Relaxed surfaces of NbAu2 (P6/mmm)

Miller indices refer to the conventional cell with roughly a = 4.6 Å, c = 2.7 Å. A slab's termination, or an adsorbate's site, needn't be the most stable one. Unless it was free, the lattice is the bulk crystal's, which may come from another functional.

A (10-10) slab (12 Au and 6 Nb atoms), relaxed in RPBE with the first 8 atoms held:
18
Lattice="2.7809 0 0 0 9.4434 0 0 0 27.0473" pbc="T T F"
Au 1.39 0 11.479
Au 1.39 4.722 11.479
Au 1.39 2.361 12.842
Au 1.39 7.083 12.842
Nb 0 0 14.205
Nb 0 4.722 14.205
Au 1.39 2.361 15.568
Au 1.39 7.083 15.568
Au 1.39 2.351 7.692
Au 1.39 5.064 8.666
Au 1.39 9.088 8.665
Nb 0 2.364 10.163
Nb 0 7.081 10.204
Au 1.39 4.722 16.886
Au 1.39 0 17.397
Nb 0 2.517 18.144
Nb 0 6.927 18.144
Au 1.39 4.718 19.714

A (10-10) slab (12 Au and 6 Nb atoms), relaxed in RPBE with the first 9 atoms held:
18
Lattice="2.7809 0 0 0 9.4434 0 0 0 27.0473" pbc="T T F"
Au 1.39 2.351 6.442
Au 1.39 5.064 7.416
Au 1.39 9.088 7.415
Nb 0 2.364 8.913
Nb 0 7.081 8.954
Au 1.39 0 10.229
Au 1.39 4.722 10.229
Au 1.39 2.361 11.592
Au 1.39 7.083 11.592
Nb 0 0.002 12.889
Nb 0 4.719 12.896
Au 1.39 2.124 14.358
Au 1.39 7.325 14.361
Au 1.39 4.724 15.466
Au 1.39 0.002 16.477
Nb 0 2.577 16.879
Nb 0 6.871 16.881
Au 1.39 4.722 18.373

A (10-10) slab (12 Au and 6 Nb atoms), relaxed in RPBE with the first 9 atoms held:
18
Lattice="2.7809 0 0 0 9.4434 0 0 0 27.0473" pbc="T T F"
Au 1.39 4.718 6.083
Nb 0 2.517 7.653
Nb 0 6.927 7.653
Au 1.39 0 8.4
Au 1.39 4.722 8.911
Au 1.39 2.361 10.229
Au 1.39 7.083 10.229
Nb 0 0 11.592
Nb 0 4.722 11.592
Au 1.39 2.255 12.969
Au 1.39 7.193 12.971
Au 1.39 4.724 14.229
Au 1.39 0.003 14.676
Nb 0 2.474 15.579
Nb 0 6.972 15.587
Au 1.39 4.723 17.084
Au 1.39 1.512 17.829
Au 1.39 7.995 17.811

A (10-10) slab with CO added as an adsorbate (36 Au, 1 C, 18 Nb and 1 O atoms), relaxed in RPBE with the first 27 atoms held:
56
Lattice="8.3428 0 0 0 9.4434 0 0 0 27.0473" pbc="T T F"
Au 1.39 2.351 6.442
Au 4.171 2.351 6.442
Au 6.952 2.351 6.442
Au 1.39 5.064 7.416
Au 4.171 5.064 7.416
Au 6.952 5.064 7.416
Au 1.39 9.088 7.415
Au 4.171 9.088 7.415
Au 6.952 9.088 7.415
Nb 0 2.364 8.913
Nb 2.781 2.364 8.913
Nb 5.562 2.364 8.913
Nb 0 7.081 8.954
Nb 2.781 7.081 8.954
Nb 5.562 7.081 8.954
Au 1.39 0 10.229
Au 4.171 0 10.229
Au 6.952 0 10.229
Au 1.39 4.722 10.229
Au 4.171 4.722 10.229
Au 6.952 4.722 10.229
Au 1.39 2.361 11.592
Au 4.171 2.361 11.592
Au 6.952 2.361 11.592
Au 1.39 7.083 11.592
Au 4.171 7.083 11.592
Au 6.952 7.083 11.592
Nb 2.768 -0.001 12.94
Nb 5.557 0.012 12.891
Nb 0.022 4.726 12.946
Nb 2.768 4.724 12.948
Nb 5.553 4.722 12.922
Nb 0.01 9.434 12.953
Au 4.188 2.176 14.334
Au 6.954 2.16 14.332
Au 1.401 2.269 14.312
Au 1.378 7.191 14.349
Au 6.919 7.271 14.334
Au 4.162 7.272 14.352
Au 4.169 4.726 15.545
Au 6.95 4.714 15.506
Au 1.388 4.728 15.702
Au 1.39 0.018 16.108
Au 4.181 9.438 16.326
Au 6.941 9.43 16.326
Nb 2.803 2.46 16.824
Nb 8.334 2.465 16.824
Nb 5.581 2.558 16.915
Nb 2.882 6.957 16.924
Nb 8.288 6.95 16.872
Nb 5.544 6.847 16.985
Au 4.161 4.453 18.436
Au 7.104 4.633 18.361
C 1.228 7.101 18.431
Au 1.398 3.368 18.998
O 2.298 7.151 19.062

A (10-10) slab with CO added as an adsorbate (36 Au, 1 C, 18 Nb and 1 O atoms), relaxed in RPBE with the first 27 atoms held:
56
Lattice="8.3428 0 0 0 9.4434 0 0 0 27.0473" pbc="T T F"
Au 1.39 2.351 6.442
Au 4.171 2.351 6.442
Au 6.952 2.351 6.442
Au 1.39 5.064 7.416
Au 4.171 5.064 7.416
Au 6.952 5.064 7.416
Au 1.39 9.088 7.415
Au 4.171 9.088 7.415
Au 6.952 9.088 7.415
Nb 0 2.364 8.913
Nb 2.781 2.364 8.913
Nb 5.562 2.364 8.913
Nb 0 7.081 8.954
Nb 2.781 7.081 8.954
Nb 5.562 7.081 8.954
Au 1.39 0 10.229
Au 4.171 0 10.229
Au 6.952 0 10.229
Au 1.39 4.722 10.229
Au 4.171 4.722 10.229
Au 6.952 4.722 10.229
Au 1.39 2.361 11.592
Au 4.171 2.361 11.592
Au 6.952 2.361 11.592
Au 1.39 7.083 11.592
Au 4.171 7.083 11.592
Au 6.952 7.083 11.592
Nb 2.778 0.003 12.897
Nb 5.566 0.003 12.897
Nb 0.001 4.729 12.904
Nb 2.782 4.719 12.897
Nb 5.561 4.719 12.897
Nb 0 9.438 12.906
Au 1.393 2.144 14.348
Au 6.952 2.144 14.348
Au 4.173 2.128 14.35
Au 1.392 7.304 14.363
Au 4.173 7.317 14.359
Au 6.953 7.304 14.363
Au 1.392 4.726 15.474
Au 4.173 4.719 15.473
Au 6.953 4.726 15.474
Au 1.394 0 16.39
Au 6.952 0.001 16.39
Au 4.173 9.442 16.457
Nb 0.003 2.554 16.865
Nb 2.785 2.555 16.868
Nb 5.559 2.557 16.869
Nb 2.822 6.881 16.891
Nb 5.523 6.88 16.891
Nb 0.002 6.851 17.019
Au 1.4 4.606 18.368
Au 6.946 4.606 18.368
Au 4.173 4.717 18.36
C 0.003 7.397 19.053
O 0.004 7.782 20.152

A (10-10) slab (36 Au and 18 Nb atoms), relaxed in RPBE with the first 27 atoms held:
54
Lattice="8.3428 0 0 0 9.4434 0 0 0 27.0473" pbc="T T F"
Au 1.39 2.351 6.442
Au 4.171 2.351 6.442
Au 6.952 2.351 6.442
Au 1.39 5.064 7.416
Au 4.171 5.064 7.416
Au 6.952 5.064 7.416
Au 1.39 9.088 7.415
Au 4.171 9.088 7.415
Au 6.952 9.088 7.415
Nb 0 2.364 8.913
Nb 2.781 2.364 8.913
Nb 5.562 2.364 8.913
Nb 0 7.081 8.954
Nb 2.781 7.081 8.954
Nb 5.562 7.081 8.954
Au 1.39 0 10.229
Au 4.171 0 10.229
Au 6.952 0 10.229
Au 1.39 4.722 10.229
Au 4.171 4.722 10.229
Au 6.952 4.722 10.229
Au 1.39 2.361 11.592
Au 4.171 2.361 11.592
Au 6.952 2.361 11.592
Au 1.39 7.083 11.592
Au 4.171 7.083 11.592
Au 6.952 7.083 11.592
Nb 0 0.011 12.893
Nb 2.781 0.011 12.892
Nb 5.562 0.01 12.889
Nb 0.002 4.717 12.895
Nb 2.779 4.718 12.895
Nb 5.562 4.716 12.893
Au 1.391 2.14 14.362
Au 4.17 2.136 14.359
Au 6.954 2.137 14.359
Au 1.391 7.338 14.363
Au 4.171 7.337 14.36
Au 6.954 7.337 14.36
Au 1.391 4.741 15.466
Au 4.171 4.739 15.463
Au 6.953 4.739 15.463
Au 1.391 0.02 16.476
Au 4.172 0.019 16.478
Au 6.953 0.019 16.476
Nb 2.788 2.598 16.883
Nb 5.562 2.59 16.874
Nb 8.337 2.597 16.883
Nb 2.789 6.887 16.884
Nb 5.563 6.894 16.876
Nb 8.336 6.888 16.883
Au 1.391 4.742 18.367
Au 4.173 4.747 18.362
Au 6.953 4.75 18.362
